Relaxed surfaces of Hf5N6Ti2Sn2 (P-3m1)

Miller indices refer to the conventional cell with roughly a = 3.2 Å, c = 22.8 Å. A slab's termination, or an adsorbate's site, needn't be the most stable one. Unless it was free, the lattice is the bulk crystal's, which may come from another functional.

A (0001) slab (5 Hf, 6 N, 2 Sn and 2 Ti atoms), relaxed in RPBE:
15
Lattice="3.2008 0 0 -1.6004 2.772 0 0 0 35.3555" pbc="T T F"
Sn 0 0 7.346
Ti 1.6 0.924 9.85
N 0 1.848 10.961
Hf 0 0 12.263
N 1.6 0.924 13.582
Hf 0 1.848 14.991
N 1.6 0.924 16.392
Hf 0 0 17.678
N 0 1.848 18.964
Hf 1.6 0.924 20.365
N 0 1.848 21.774
Hf 0 0 23.093
N 1.6 0.924 24.394
Ti 0 1.848 25.506
Sn 0 0 28.009

A (0001) slab with H added as an adsorbate (1 H, 20 Hf, 24 N, 8 Sn and 8 Ti atoms), relaxed in RPBE with the first 32 atoms held:
61
Lattice="6.4017 0 0 -3.2008 5.544 0 0 0 35.3555" pbc="T T F"
Sn 0 0 6.096
Sn 3.201 0 6.096
Sn -1.6 2.772 6.096
Sn 1.6 2.772 6.096
Ti 1.6 0.924 8.6
Ti 4.801 0.924 8.6
Ti 0 3.696 8.6
Ti 3.201 3.696 8.6
N 0 1.848 9.711
N 3.201 1.848 9.711
N -1.6 4.62 9.711
N 1.6 4.62 9.711
Hf 0 0 11.013
Hf 3.201 0 11.013
Hf -1.6 2.772 11.013
Hf 1.6 2.772 11.013
N 1.6 0.924 12.332
N 4.801 0.924 12.332
N 0 3.696 12.332
N 3.201 3.696 12.332
Hf 0 1.848 13.741
Hf 3.201 1.848 13.741
Hf -1.6 4.62 13.741
Hf 1.6 4.62 13.741
N 1.6 0.924 15.142
N 4.801 0.924 15.142
N 0 3.696 15.142
N 3.201 3.696 15.142
Hf 0 0 16.428
Hf 3.201 0 16.428
Hf -1.6 2.772 16.428
Hf 1.6 2.772 16.428
N 0 1.848 17.713
N 3.201 1.848 17.713
N -1.6 4.62 17.713
N 1.6 4.62 17.714
Hf 1.6 0.924 19.114
Hf 4.801 0.925 19.112
Hf 0 3.696 19.112
Hf 3.201 3.696 19.112
N 0 1.848 20.527
N 3.201 1.848 20.527
N -1.6 4.619 20.527
N 1.6 4.62 20.521
Hf 3.201 0 21.837
Hf 6.401 0 21.837
Hf -1.6 2.772 21.843
Hf 1.6 2.773 21.837
N 1.6 0.924 23.13
N 4.801 0.926 23.143
N -0.002 3.695 23.143
N 3.203 3.695 23.143
Ti 1.6 4.62 24.241
Ti 0.023 1.835 24.275
Ti 3.178 1.835 24.275
Ti -1.6 4.646 24.275
Sn -1.6 2.772 26.512
Sn 1.6 2.775 26.734
Sn 0.003 5.543 26.734
Sn 3.198 5.543 26.734
H -1.6 2.772 28.235

A (0001) slab with H added as an adsorbate (1 H, 20 Hf, 24 N, 8 Sn and 8 Ti atoms), relaxed in RPBE with the first 32 atoms held:
61
Lattice="6.4017 0 0 -3.2008 5.544 0 0 0 35.3555" pbc="T T F"
Sn 0 0 6.096
Sn 3.201 0 6.096
Sn -1.6 2.772 6.096
Sn 1.6 2.772 6.096
Ti 1.6 0.924 8.6
Ti 4.801 0.924 8.6
Ti 0 3.696 8.6
Ti 3.201 3.696 8.6
N 0 1.848 9.711
N 3.201 1.848 9.711
N -1.6 4.62 9.711
N 1.6 4.62 9.711
Hf 0 0 11.013
Hf 3.201 0 11.013
Hf -1.6 2.772 11.013
Hf 1.6 2.772 11.013
N 1.6 0.924 12.332
N 4.801 0.924 12.332
N 0 3.696 12.332
N 3.201 3.696 12.332
Hf 0 1.848 13.741
Hf 3.201 1.848 13.741
Hf -1.6 4.62 13.741
Hf 1.6 4.62 13.741
N 1.6 0.924 15.142
N 4.801 0.924 15.142
N 0 3.696 15.142
N 3.201 3.696 15.142
Hf 0 0 16.428
Hf 3.201 0 16.428
Hf -1.6 2.772 16.428
Hf 1.6 2.772 16.428
N 0 1.848 17.713
N 3.201 1.847 17.714
N -1.6 4.62 17.714
N 1.6 4.621 17.714
Hf 1.599 0.924 19.113
Hf 4.801 0.924 19.113
Hf 0 3.695 19.113
Hf 3.2 3.696 19.113
N -0.001 1.847 20.52
N 3.199 1.847 20.523
N -1.602 4.619 20.524
N 1.599 4.619 20.523
Hf 1.599 2.771 21.84
Hf 4.797 2.77 21.839
Hf -0.003 5.542 21.845
Hf 3.197 5.542 21.839
N 1.596 0.923 23.139
N 4.794 0.92 23.144
N -0.003 3.693 23.139
N 3.203 3.697 23.14
Ti 0.001 1.849 24.237
Ti 3.192 1.847 24.267
Ti -1.587 4.628 24.266
Ti 1.595 4.613 24.267
Sn 3.202 0.001 26.685
Sn 6.385 0 26.68
Sn 4.793 2.757 26.68
Sn 1.52 2.726 26.783
H 3.595 3.924 27.809

A (0001) slab with OH added as an adsorbate (1 H, 20 Hf, 24 N, 1 O, 8 Sn and 8 Ti atoms), relaxed in RPBE with the first 32 atoms held:
62
Lattice="6.4017 0 0 -3.2008 5.544 0 0 0 35.3555" pbc="T T F"
Sn 0 0 6.096
Sn 3.201 0 6.096
Sn -1.6 2.772 6.096
Sn 1.6 2.772 6.096
Ti 1.6 0.924 8.6
Ti 4.801 0.924 8.6
Ti 0 3.696 8.6
Ti 3.201 3.696 8.6
N 0 1.848 9.711
N 3.201 1.848 9.711
N -1.6 4.62 9.711
N 1.6 4.62 9.711
Hf 0 0 11.013
Hf 3.201 0 11.013
Hf -1.6 2.772 11.013
Hf 1.6 2.772 11.013
N 1.6 0.924 12.332
N 4.801 0.924 12.332
N 0 3.696 12.332
N 3.201 3.696 12.332
Hf 0 1.848 13.741
Hf 3.201 1.848 13.741
Hf -1.6 4.62 13.741
Hf 1.6 4.62 13.741
N 1.6 0.924 15.142
N 4.801 0.924 15.142
N 0 3.696 15.142
N 3.201 3.696 15.142
Hf 0 0 16.428
Hf 3.201 0 16.428
Hf -1.6 2.772 16.428
Hf 1.6 2.772 16.428
N 0.001 1.848 17.714
N 3.201 1.848 17.713
N -1.6 4.62 17.713
N 1.601 4.62 17.713
Hf 1.602 0.924 19.112
Hf 4.802 0.924 19.112
Hf 0.001 3.697 19.112
Hf 3.202 3.696 19.113
N 0.002 1.848 20.52
N 3.203 1.848 20.527
N -1.598 4.62 20.526
N 1.602 4.62 20.527
Hf 0.002 0.001 21.835
Hf 3.203 0.001 21.842
Hf -1.598 2.771 21.837
Hf 1.602 2.771 21.837
N 1.606 0.923 23.144
N 4.8 0.922 23.143
N 0.003 3.701 23.142
N 3.203 3.695 23.121
Ti -0.001 1.846 24.243
Ti 3.205 1.881 24.286
Ti -1.627 4.604 24.27
Ti 1.632 4.605 24.271
Sn 0.004 5.528 26.51
Sn 0.008 0.005 26.744
Sn 1.6 2.77 26.733
Sn -1.591 2.776 26.759
O 3.211 0.183 28.532
H 0.163 4.848 28.926

A (0001) slab with OH added as an adsorbate (1 H, 20 Hf, 24 N, 1 O, 8 Sn and 8 Ti atoms), relaxed in RPBE with the first 32 atoms held:
62
Lattice="6.4017 0 0 -3.2008 5.544 0 0 0 35.3555" pbc="T T F"
Sn 0 0 6.096
Sn 3.201 0 6.096
Sn -1.6 2.772 6.096
Sn 1.6 2.772 6.096
Ti 1.6 0.924 8.6
Ti 4.801 0.924 8.6
Ti 0 3.696 8.6
Ti 3.201 3.696 8.6
N 0 1.848 9.711
N 3.201 1.848 9.711
N -1.6 4.62 9.711
N 1.6 4.62 9.711
Hf 0 0 11.013
Hf 3.201 0 11.013
Hf -1.6 2.772 11.013
Hf 1.6 2.772 11.013
N 1.6 0.924 12.332
N 4.801 0.924 12.332
N 0 3.696 12.332
N 3.201 3.696 12.332
Hf 0 1.848 13.741
Hf 3.201 1.848 13.741
Hf -1.6 4.62 13.741
Hf 1.6 4.62 13.741
N 1.6 0.924 15.142
N 4.801 0.924 15.142
N 0 3.696 15.142
N 3.201 3.696 15.142
Hf 0 0 16.428
Hf 3.201 0 16.428
Hf -1.6 2.772 16.428
Hf 1.6 2.772 16.428
N 0 1.849 17.714
N 3.201 1.848 17.714
N -1.6 4.62 17.714
N 1.6 4.62 17.714
Hf 1.601 0.924 19.117
Hf 4.801 0.924 19.117
Hf 0 3.697 19.118
Hf 3.201 3.698 19.114
N 0 1.847 20.531
N 3.201 1.85 20.526
N -1.604 4.623 20.526
N 1.604 4.623 20.526
Hf 3.201 0 21.834
Hf -1.598 2.777 21.839
Hf 1.598 2.777 21.839
Hf 0 0.002 21.86
N 1.607 0.934 23.134
N 4.795 0.934 23.134
N 3.201 3.695 23.137
N 0 3.685 23.155
Ti 3.201 1.835 24.222
Ti 0 1.815 24.328
Ti -1.591 4.636 24.278
Ti 1.591 4.636 24.278
Sn -1.595 2.836 26.592
Sn 1.595 2.836 26.592
Sn 3.201 0.167 26.758
Sn 3.201 5.435 26.863
O 0 2.788 28.244
H 0 3.573 28.833
